Relaxed structures: Fm-3m SrF2(110) on R-3m NaYS2(10-14)

4 cells of SrF2(110) on 3 of NaYS2(10-14), with [1-10] along [20-2-1]; the film is strained by +2.8% and −2.1% in the plane and −0.1% along its normal. The learned potential PET-MAD placed the film on the substrate, for up to three pairs of terminations. DFT then relaxed up to 6 Å on each side of the interface, with the rest of the substrate held and the rest of the film rigid, and the same atoms of each slab alone.

The interface (72 F, 21 Na, 42 S, 36 Sr and 21 Y atoms), relaxed in r2SCAN+rVV10:
192
Lattice="0 7.9919 0 -11.8761 0 0 0 0 50.4" pbc="T T F"
S -9.894 6.346 7.26
S -5.935 6.346 7.26
S -1.977 6.346 7.26
Na -11.873 4.247 7.381
Na -7.914 4.247 7.381
Na -3.955 4.247 7.381
Y -11.874 0.126 7.544
Y -7.916 0.126 7.544
Y -3.957 0.126 7.544
S -9.896 2.053 7.458
S -5.938 2.053 7.458
S -1.979 2.053 7.458
S -7.917 0.292 10.184
S -3.959 0.292 10.184
S 0 0.292 10.184
Y -9.897 2.21 10.189
Y -5.938 2.21 10.189
Y -1.979 2.21 10.189
Na -9.898 6.169 10.178
Na -5.94 6.169 10.178
Na -1.981 6.169 10.178
S -7.918 4.085 10.279
S -3.96 4.085 10.279
S -0.001 4.085 10.279
S -9.897 2.248 12.95
S -5.938 2.248 12.95
S -1.979 2.248 12.95
Na -7.917 0.148 13.021
Na -3.959 0.148 13.021
Na 0 0.148 13.021
Y -7.917 4.144 13.021
Y -3.959 4.144 13.021
Y 0 4.144 13.021
S -9.897 6.041 13.091
S -5.938 6.041 13.091
S -1.979 6.041 13.091
Na -9.897 2.109 15.833
Na -5.938 2.109 15.833
Na -1.979 2.109 15.833
S -7.917 4.208 15.762
S -3.959 4.208 15.762
S 0 4.208 15.762
Y -9.897 6.105 15.833
Y -5.938 6.105 15.833
Y -1.979 6.105 15.833
S -7.917 0.01 15.904
S -3.959 0.01 15.904
S 0 0.01 15.904
Y -7.917 0.074 18.645
Y -3.959 0.074 18.645
Y 0 0.074 18.645
Na -7.917 4.07 18.645
Na -3.959 4.07 18.645
Na 0 4.07 18.645
S -9.897 6.169 18.574
S -5.938 6.169 18.574
S -1.979 6.169 18.574
S -9.897 1.971 18.716
S -5.938 1.971 18.716
S -1.979 1.971 18.716
S -7.924 0.133 21.378
S -3.952 0.133 21.378
S 0 0.136 21.387
Y -5.938 2.003 21.437
Y -9.933 2.027 21.469
Y -1.942 2.026 21.47
S -7.913 3.91 21.485
S -3.963 3.909 21.485
Na -9.948 6.014 21.472
Na -5.937 6.034 21.457
Na -1.927 6.013 21.473
S 0 3.894 21.721
Y -7.849 4.054 24.15
S -9.861 2.089 24.223
S -5.938 2.108 24.209
S -2.015 2.089 24.224
Y -4.027 4.054 24.15
Na -7.795 7.944 24.205
Na -4.084 7.946 24.204
S -9.888 5.859 24.266
S -1.988 5.86 24.267
S -5.938 5.883 24.397
Y 0 4.012 24.658
Na -11.872 7.931 24.775
F -7.746 3.952 26.518
F -4.132 3.952 26.517
F -10.593 3.951 26.773
F -1.287 3.952 26.776
F -7.63 7.982 26.816
F -4.25 7.982 26.818
Sr -9.057 1.919 26.986
Sr -2.822 1.919 26.986
Sr -9.044 6.029 26.991
Sr -2.834 6.027 26.992
F -10.485 7.971 26.976
F -1.395 7.97 26.979
Sr -5.94 3.969 28.697
Sr -5.939 7.966 28.666
F -7.423 2.02 28.83
F -4.456 2.02 28.829
F -7.416 5.92 28.834
F -4.463 5.919 28.834
Sr -0.002 3.966 28.93
F -10.409 1.995 28.986
F -1.47 1.995 28.986
F -10.409 5.937 28.982
F -1.469 5.937 28.984
Sr -0.002 7.962 28.955
F -7.385 7.963 30.849
F -4.495 7.963 30.848
Sr -8.87 1.972 30.934
Sr -3.01 1.972 30.934
F -7.375 3.966 30.866
F -4.505 3.966 30.866
Sr -8.87 5.961 30.934
Sr -3.01 5.961 30.934
F -10.372 3.967 30.95
F -1.508 3.966 30.951
F -10.363 7.961 30.951
F -1.516 7.961 30.952
F -10.382 1.968 32.946
F -7.437 1.966 32.947
F -4.444 1.968 32.946
F -1.499 1.966 32.947
Sr -5.94 3.965 32.947
Sr -0.002 3.965 32.947
F -10.382 5.964 32.946
F -7.437 5.962 32.947
F -4.444 5.964 32.946
F -1.499 5.962 32.947
Sr -5.94 7.961 32.947
Sr -0.002 7.961 32.947
Sr -8.909 1.967 34.986
Sr -2.971 1.967 34.986
F -10.406 3.964 34.986
F -7.413 3.966 34.985
F -4.468 3.964 34.986
F -1.475 3.966 34.985
Sr -8.909 5.963 34.986
Sr -2.971 5.963 34.986
F -10.406 7.96 34.986
F -7.413 7.962 34.985
F -4.468 7.96 34.986
F -1.475 7.962 34.985
F -10.382 1.968 37.024
F -7.437 1.966 37.025
F -4.444 1.968 37.024
F -1.499 1.966 37.025
Sr -5.94 3.965 37.025
Sr -0.002 3.965 37.025
F -10.382 5.964 37.024
F -7.437 5.962 37.025
F -4.444 5.964 37.024
F -1.499 5.962 37.025
Sr -5.94 7.961 37.025
Sr -0.002 7.961 37.025
Sr -8.909 1.968 39.038
Sr -2.971 1.968 39.038
Sr -8.909 5.964 39.038
Sr -2.971 5.964 39.038
F -10.407 3.964 39.075
F -7.408 3.964 39.075
F -4.469 3.964 39.075
F -1.47 3.964 39.075
F -10.407 7.96 39.075
F -7.408 7.96 39.075
F -4.469 7.96 39.075
F -1.47 7.96 39.075
F -10.388 1.965 41.073
F -7.432 1.965 41.072
F -4.45 1.965 41.073
F -1.494 1.965 41.072
F -10.388 5.961 41.073
F -7.432 5.961 41.072
F -4.45 5.961 41.073
F -1.494 5.961 41.072
Sr -5.94 3.963 41.174
Sr -0.002 3.963 41.174
Sr -5.94 7.959 41.174
Sr -0.002 7.959 41.174
Sr -8.909 1.963 42.969
Sr -2.97 1.963 42.969
Sr -8.909 5.959 42.969
Sr -2.97 5.959 42.969
F -10.298 3.961 43.121
F -7.519 3.961 43.12
F -4.36 3.961 43.121
F -1.581 3.961 43.12
F -10.298 7.957 43.121
F -7.519 7.957 43.12
F -4.36 7.957 43.121
F -1.581 7.957 43.12

The strained slab of Fm-3m SrF2(110) alone (72 F and 36 Sr atoms), relaxed in r2SCAN+rVV10:
108
Lattice="0 7.9919 0 -11.8761 0 0 0 0 30.24" pbc="T T F"
F -10.3 3.955 6.984
F -7.52 3.955 6.984
F -4.362 3.954 6.984
F -1.581 3.955 6.984
F -10.299 7.95 6.985
F -7.519 7.951 6.984
F -4.362 7.951 6.985
F -1.581 7.952 6.984
Sr -8.91 1.957 7.135
Sr -2.971 1.957 7.135
Sr -8.909 5.953 7.135
Sr -2.971 5.953 7.135
Sr -5.941 3.957 8.927
Sr -0.003 3.957 8.928
Sr -5.941 7.953 8.929
Sr -0.003 7.953 8.93
F -10.388 1.959 9.033
F -7.431 1.96 9.032
F -4.451 1.96 9.034
F -1.493 1.96 9.032
F -10.389 5.955 9.033
F -7.433 5.954 9.033
F -4.451 5.955 9.032
F -1.494 5.955 9.033
F -10.408 3.959 11.032
F -7.41 3.958 11.031
F -4.468 3.96 11.033
F -1.472 3.957 11.031
F -10.409 7.955 11.032
F -7.41 7.955 11.031
F -4.471 7.954 11.031
F -1.473 7.954 11.032
Sr -8.911 1.963 11.068
Sr -2.972 1.96 11.067
Sr -8.91 5.958 11.068
Sr -2.973 5.954 11.067
F -10.383 1.962 13.081
F -7.438 1.96 13.081
F -4.445 1.962 13.081
F -1.5 1.96 13.081
Sr -5.941 3.959 13.082
Sr -0.003 3.959 13.082
F -10.383 5.958 13.081
F -7.438 5.956 13.081
F -4.445 5.958 13.081
F -1.5 5.956 13.081
Sr -5.941 7.955 13.082
Sr -0.003 7.955 13.082
Sr -8.91 1.961 15.121
Sr -2.972 1.961 15.121
F -10.407 3.958 15.12
F -7.414 3.96 15.12
F -4.469 3.958 15.12
F -1.476 3.96 15.12
Sr -8.91 5.957 15.121
Sr -2.972 5.957 15.121
F -10.407 7.954 15.12
F -7.414 7.956 15.12
F -4.469 7.954 15.12
F -1.476 7.956 15.12
F -10.383 1.962 17.159
F -7.438 1.96 17.159
F -4.445 1.962 17.159
F -1.5 1.96 17.159
Sr -5.941 3.959 17.16
Sr -0.003 3.959 17.16
F -10.383 5.958 17.159
F -7.438 5.956 17.159
F -4.445 5.958 17.159
F -1.5 5.956 17.159
Sr -5.941 7.955 17.16
Sr -0.003 7.955 17.16
Sr -8.91 1.962 19.173
Sr -2.972 1.962 19.173
F -10.408 3.958 19.21
F -7.409 3.959 19.21
F -4.47 3.958 19.21
F -1.471 3.959 19.21
Sr -8.91 5.958 19.173
Sr -2.972 5.958 19.173
F -10.408 7.955 19.21
F -7.409 7.955 19.21
F -4.47 7.955 19.21
F -1.471 7.955 19.21
F -10.389 1.959 21.208
F -7.433 1.959 21.207
F -4.451 1.959 21.208
F -1.495 1.959 21.207
F -10.389 5.955 21.208
F -7.433 5.955 21.207
F -4.451 5.955 21.208
F -1.495 5.955 21.207
Sr -5.941 3.957 21.309
Sr -0.003 3.957 21.309
Sr -5.941 7.953 21.309
Sr -0.003 7.953 21.309
Sr -8.91 1.957 23.104
Sr -2.972 1.957 23.104
Sr -8.91 5.953 23.104
Sr -2.972 5.953 23.104
F -10.299 3.955 23.256
F -7.52 3.956 23.255
F -4.361 3.955 23.256
F -1.582 3.956 23.255
F -10.299 7.951 23.256
F -7.52 7.952 23.255
F -4.361 7.951 23.256
F -1.582 7.952 23.255
